Relaxed surfaces of Sn2SO5 (P-421c)

Miller indices refer to the conventional cell with roughly a = 11.3 Å, c = 9.1 Å. A slab's termination, or an adsorbate's site, needn't be the most stable one. Unless it was free, the lattice is the bulk crystal's, which may come from another functional.

A (110) slab (80 O, 16 S and 32 Sn atoms), relaxed in r2SCAN:
128
Lattice="8.9742 0 0 0 15.5268 0 0 0 30.6884" pbc="T T F"
O 8.558 8.389 7.271
O 4.071 14.901 7.271
O 4.178 1.582 8.375
O 8.665 6.181 8.375
S 4.359 0.125 8.459
S 8.846 7.638 8.459
O 1.341 7.794 8.887
O 5.828 15.496 8.887
Sn 6.542 2.007 9.101
Sn 2.055 5.757 9.101
Sn 6.814 9.999 9.31
Sn 2.327 13.292 9.31
O 8.027 8.176 9.62
O 3.54 15.114 9.62
Sn 1.143 1.213 10.125
Sn 5.63 6.55 10.125
O 0.591 11.391 10.109
O 5.078 11.899 10.109
O 7.919 0.804 10.392
O 3.432 6.959 10.392
Sn 3.233 9.099 10.355
Sn 7.72 14.191 10.355
O 0.036 3.447 10.519
O 4.523 4.316 10.519
O 5.487 8.852 10.564
O 1 14.438 10.564
O 5.465 2.136 11.014
O 0.978 5.627 11.014
O 7.664 10.483 11.282
O 3.177 12.808 11.282
S 0.114 10.969 11.424
S 4.601 12.322 11.424
S 4.565 3.228 11.5
S 0.078 4.535 11.5
O 3.182 2.662 11.644
O 7.67 5.102 11.644
O 0.942 9.85 11.954
O 5.429 13.44 11.954
O 1.014 1.102 12.283
O 5.501 6.662 12.283
O 4.582 11.212 12.399
O 0.095 12.078 12.399
O 3.474 8.664 12.547
O 7.962 14.626 12.547
Sn 7.774 1.287 12.642
Sn 3.287 6.477 12.642
Sn 5.728 8.985 12.705
Sn 1.24 14.305 12.705
O 5.022 3.683 12.82
O 0.535 4.081 12.82
O 3.614 0.461 13.592
Sn 2.188 2.317 13.594
Sn 6.675 5.446 13.594
O 8.101 7.302 13.592
Sn 2.325 9.939 13.842
Sn 6.812 13.352 13.842
O 1.364 7.991 14.211
O 5.851 15.3 14.211
S 8.928 7.813 14.709
S 4.441 15.477 14.709
O 8.964 0.923 14.874
O 4.477 6.841 14.874
O 8.439 9.128 15.164
O 3.952 14.162 15.164
O 3.952 9.128 15.524
O 8.439 14.162 15.524
O 4.477 0.923 15.815
O 8.964 6.841 15.815
S 4.441 7.813 15.98
S 8.928 15.477 15.98
O 5.851 7.991 16.477
O 1.364 15.3 16.477
Sn 6.812 9.939 16.847
Sn 2.325 13.352 16.847
O 8.101 0.461 17.096
Sn 6.675 2.317 17.095
Sn 2.188 5.446 17.095
O 3.614 7.302 17.096
O 0.535 3.683 17.868
O 5.022 4.081 17.868
Sn 3.287 1.287 18.047
Sn 7.774 6.477 18.047
Sn 1.24 8.985 17.983
Sn 5.728 14.305 17.983
O 7.962 8.664 18.142
O 3.474 14.626 18.142
O 0.095 11.212 18.29
O 4.582 12.078 18.29
O 5.501 1.102 18.406
O 1.014 6.662 18.406
O 5.429 9.85 18.734
O 0.942 13.44 18.734
O 7.67 2.662 19.044
O 3.182 5.102 19.044
S 0.078 3.228 19.189
S 4.565 4.535 19.189
S 4.601 10.969 19.265
S 0.114 12.322 19.265
O 3.177 10.483 19.406
O 7.664 12.808 19.406
O 0.978 2.136 19.674
O 5.465 5.627 19.674
O 1 8.852 20.124
O 5.487 14.438 20.124
O 4.523 3.447 20.17
O 0.036 4.316 20.17
O 3.432 0.804 20.296
O 7.919 6.959 20.296
Sn 7.72 9.099 20.334
Sn 3.233 14.191 20.334
Sn 5.63 1.213 20.564
Sn 1.143 6.55 20.564
O 5.078 11.391 20.579
O 0.591 11.899 20.579
O 3.54 8.176 21.069
O 8.027 15.114 21.069
Sn 2.327 9.999 21.378
Sn 6.814 13.292 21.378
Sn 2.055 2.007 21.587
Sn 6.542 5.757 21.587
O 5.828 7.794 21.802
O 1.341 15.496 21.802
S 8.846 0.125 22.23
S 4.359 7.638 22.23
O 8.665 1.582 22.314
O 4.178 6.181 22.314
O 4.071 8.389 23.417
O 8.558 14.901 23.417

A (100) slab (40 O, 8 S and 16 Sn atoms), relaxed in r2SCAN:
64
Lattice="8.9742 0 0 0 10.9791 0 0 0 27.2726" pbc="T T F"
O 4.175 2.429 7.403
O 4.85 9.911 7.53
Sn 2.56 10.818 7.834
O 4.971 7.567 8.326
S 4.686 8.94 8.622
S 4.427 2.218 8.797
O 5.879 1.776 9.053
O 3.236 9.138 9.077
Sn 7.756 10.825 9.124
O 3.555 1.068 9.296
O 1.088 10.83 9.551
O 4.246 3.359 9.701
O 5.565 9.392 9.792
Sn 6.59 3.076 10.634
O 7.946 1.313 10.68
Sn 1.2 1.757 10.766
Sn 6.701 7.85 10.931
Sn 1.309 9.291 11.006
O 7.991 9.569 10.968
O 5.452 1.853 12.051
O 1.046 0.151 12.267
O 3.934 7.366 12.524
Sn 7.766 0.07 12.593
O 5.801 8.887 12.622
O 0.019 3.051 12.683
O 3.538 9.756 12.701
O 8.401 7.122 12.842
O 3.188 1.749 12.911
S 4.405 8.627 13.129
S 4.575 2.254 13.2
Sn 2.292 5.64 13.178
O 4.52 3.721 13.291
O 8.941 9.211 13.981
Sn 2.195 0.15 14.095
S 0.082 3.138 14.143
S 8.886 7.743 14.073
O 5.061 1.633 14.43
O 1.299 7.238 14.361
O 0.949 4.266 14.572
O 4.468 8.541 14.59
O 0.553 1.877 14.749
O 7.66 3.397 14.651
Sn 5.695 5.56 14.68
O 3.441 5.641 15.006
O 8.009 7.343 15.222
Sn 6.761 2.361 16.341
Sn 3.178 3.802 16.267
O 5.471 4.079 16.305
Sn 3.287 7.247 16.506
O 5.516 6.802 16.593
Sn 6.871 8.566 16.639
O 7.896 3.903 17.481
O 0.241 8.848 17.571
O 3.399 5.34 17.721
O 0.932 6.558 17.976
Sn 5.706 5.336 18.149
O 1.251 3.648 18.196
O 7.583 7.266 18.22
S 0.06 7.708 18.475
S 8.776 3.45 18.65
O 8.491 2.077 18.946
Sn 1.927 5.328 19.439
O 8.612 4.421 19.742
O 0.313 7.918 19.87

A (001) slab (80 O, 16 S and 32 Sn atoms), relaxed in r2SCAN:
128
Lattice="10.9791 0 0 0 10.9791 0 0 0 32.1024" pbc="T T F"
Sn 0.027 3.356 7.653
Sn 10.952 7.623 7.653
O 7.965 3.695 7.79
O 3.014 7.285 7.79
O 3.901 3.452 8.154
O 7.078 7.527 8.154
Sn 9.221 0.075 8.272
Sn 1.758 10.904 8.272
O 0.116 1.406 8.464
O 10.863 9.573 8.464
O 1.64 3.841 9.03
O 9.339 7.139 9.03
S 3.018 3.203 9.239
S 8.233 3.449 9.179
S 2.746 7.53 9.179
S 7.961 7.776 9.239
O 9.759 3.646 9.403
O 1.22 7.333 9.403
O 2.786 1.753 9.509
O 8.193 9.226 9.509
O 7.91 2.061 9.588
O 3.069 8.918 9.588
O 7.576 4.385 10.128
O 3.403 6.594 10.128
O 9.629 0.202 10.433
O 1.35 10.777 10.433
O 3.476 3.786 10.552
O 7.503 7.193 10.552
Sn 0.219 1.729 10.743
Sn 10.76 9.25 10.743
Sn 7.786 0.397 11.495
Sn 3.193 10.582 11.495
Sn 2.278 5.284 11.601
Sn 8.701 5.695 11.601
O 8.959 1.965 12.47
O 2.02 9.014 12.47
Sn 5.585 3.742 12.577
Sn 5.394 7.237 12.577
O 4.11 5.303 12.769
O 6.87 5.676 12.769
O 2.014 0.942 12.971
O 8.965 10.037 12.971
O 1.797 3.346 13.254
O 9.182 7.633 13.254
S 2.421 2.125 13.776
O 3.891 2.233 13.807
O 7.088 8.746 13.807
S 8.558 8.854 13.776
S 8.772 2.349 13.916
S 2.208 8.631 13.916
O 8.705 3.818 13.981
O 2.274 7.161 13.981
O 7.515 1.725 14.372
O 3.464 9.254 14.372
O 9.925 1.842 14.687
O 1.054 9.137 14.687
O 5.732 4.1 14.778
O 5.248 6.879 14.778
Sn 3.701 5.393 14.984
Sn 7.278 5.586 14.984
O 1.927 1.921 15.186
O 9.052 9.058 15.186
Sn 5.789 2.333 15.992
Sn 5.191 8.647 15.992
Sn 0.299 3.157 16.11
Sn 10.68 7.822 16.11
O 7.416 3.569 16.917
O 3.563 7.41 16.917
Sn 9.191 0.097 17.119
Sn 1.789 10.883 17.119
O 0.242 1.389 17.324
O 10.737 9.59 17.324
O 4.435 3.647 17.416
O 6.544 7.332 17.416
O 2.026 3.765 17.73
O 8.953 7.214 17.73
O 3.215 1.671 18.122
O 7.764 9.308 18.122
S 3.282 3.141 18.186
S 7.697 7.838 18.186
O 9.381 3.256 18.295
S 7.91 3.364 18.326
S 3.069 7.615 18.326
O 1.598 7.723 18.295
O 7.287 2.143 18.848
O 3.692 8.836 18.848
O 7.504 4.548 19.132
O 3.475 6.431 19.132
O 9.599 0.186 19.334
O 1.38 10.793 19.334
Sn 0.096 1.747 19.526
Sn 10.884 9.232 19.526
O 3.469 3.524 19.633
O 7.51 7.455 19.633
Sn 7.767 0.206 20.501
Sn 3.212 10.773 20.501
Sn 2.297 5.092 20.607
Sn 8.682 5.887 20.607
Sn 5.709 3.761 21.359
Sn 5.27 7.219 21.359
O 8.966 1.703 21.55
O 2.013 9.276 21.55
O 4.139 5.288 21.67
O 6.84 5.691 21.67
O 2.086 1.105 21.975
O 8.893 9.874 21.975
O 2.421 3.429 22.514
O 8.559 7.55 22.514
O 8.276 3.736 22.593
O 2.703 7.243 22.593
O 4.269 1.844 22.699
O 6.71 9.135 22.699
S 2.744 2.04 22.923
S 8.508 2.286 22.863
S 2.471 8.693 22.863
S 8.236 8.939 22.923
O 7.129 1.649 23.073
O 3.85 9.33 23.073
O 5.605 4.084 23.638
O 5.374 6.896 23.638
Sn 3.732 5.414 23.83
Sn 7.247 5.565 23.83
O 9.391 2.038 23.949
O 1.588 8.941 23.949
O 2.476 1.795 24.312
O 8.504 9.184 24.312
Sn 5.516 2.133 24.45
Sn 5.463 8.846 24.45

A (101) slab (80 O, 16 S and 32 Sn atoms), relaxed in r2SCAN with the first 58 atoms held:
128
Lattice="10.9791 0 0 0 14.1802 0 0 0 28.6301" pbc="T T F"
O 6.88 13.549 11.501
O 3.819 3.805 11.654
Sn 9.202 6.482 11.735
O 4.099 13.261 11.736
Sn 1.777 6.396 11.805
O 8.618 11.393 11.903
O 7.851 4.365 11.979
O 1.814 9.258 11.973
O 7.544 1.982 12.125
Sn 8.67 0.101 12.422
O 10.793 5.239 12.498
O 9.859 9.384 12.461
O 1.67 11.6 12.516
Sn 2.31 14.018 12.636
S 3.211 3.146 12.822
O 1.738 3.226 12.782
O 7.455 9.46 12.827
S 8.704 10.24 12.819
O 3.647 1.734 12.919
S 7.764 3.237 12.927
S 2.279 10.325 12.929
O 3.752 10.379 12.859
Sn 5.545 12.154 12.895
O 9.014 3.075 13.689
O 6.61 3.418 13.836
O 3.675 3.872 14.057
Sn 5.32 5.351 14.088
O 8.925 10.776 14.209
O 7.332 0 14.336
O 1.843 9.948 14.294
O 3.435 13.353 14.421
Sn 10.81 4.597 14.542
O 9.165 6.077 14.573
O 1.12 6.531 14.794
O 3.524 6.874 14.941
S 2.275 6.711 15.703
O 9.137 8.214 15.711
Sn 0.055 11.975 15.735
S 7.768 13.804 15.701
O 1.966 0.488 15.803
O 7.228 6.722 15.848
S 8.7 6.802 15.809
O 9.241 13.75 15.771
S 3.215 13.889 15.811
Sn 7.799 10.11 15.994
O 5.304 4.71 16.132
O 7.16 12.529 16.114
O 4.37 0.565 16.169
Sn 3.18 9.848 16.208
O 2.055 7.966 16.506
O 7.304 0.69 16.658
O 2.361 5.583 16.651
O 3.128 12.736 16.728
Sn 7.266 3.552 16.825
Sn 3.713 3.467 16.895
O 9.589 10.867 16.894
O 9.309 6.143 16.976
O 1.39 10.58 17.129
O 7.566 8.217 7.344
Sn 5.674 0.2 7.375
O 8.882 0.668 7.438
O 2.029 0.634 7.468
O 3.451 7.429 7.673
O 4.179 1.561 8.179
S 2.738 1.199 8.568
O 6.942 1.348 8.719
S 8.498 1.251 8.688
S 7.757 7.998 8.738
O 8.954 2.677 8.843
Sn 10.883 6.439 8.782
S 3.163 8.048 8.932
O 1.816 8.693 8.947
O 2.151 2.505 9.05
O 9.227 7.965 9.114
O 7.152 6.724 9.243
O 5.394 13.297 9.182
O 4.173 9.101 9.312
Sn 3.273 4.368 9.394
Sn 7.622 4.396 9.464
O 7.181 9.114 9.586
O 2.825 0.307 9.755
O 8.908 0.491 9.876
Sn 3.778 12.067 9.906
Sn 7.293 12.063 9.903
O 9.537 5.152 9.967
O 3.194 7.012 10.042
O 1.412 4.902 10.194
Sn 0.208 9.519 10.469
O 0.168 7.358 10.741
Sn 5.388 0.786 10.769
O 5.624 11.091 10.892
Sn 10.944 3.565 10.989
Sn 5.562 8.904 11.05
Sn 0.073 1.045 17.58
Sn 5.454 6.384 17.641
O 0.134 13.038 17.738
O 5.658 2.59 17.889
Sn 10.878 9.163 17.861
Sn 5.698 0.429 18.161
O 6.901 5.046 18.436
O 8.683 2.936 18.588
O 4.048 4.796 18.663
Sn 1.804 12.066 18.727
Sn 9.268 12.062 18.725
O 3.418 9.458 18.754
O 8.315 9.641 18.875
O 1.692 0.834 19.044
Sn 2.133 5.552 19.166
Sn 8.762 5.58 19.236
O 9.663 0.847 19.318
O 1.662 3.225 19.387
O 10.884 10.832 19.448
O 3.737 1.983 19.516
O 7.641 7.443 19.58
O 7.305 1.255 19.683
S 8.652 1.901 19.698
Sn 5.394 3.509 19.848
O 3.464 7.271 19.787
S 2.268 1.951 19.892
O 1.452 8.6 19.911
S 3.009 8.697 19.942
S 8.228 8.75 20.062
O 9.669 8.387 20.451
O 8.941 2.52 20.957
O 3.393 9.28 21.192
O 7.518 9.314 21.162
O 2.077 1.731 21.286
Sn 0.184 9.748 21.255
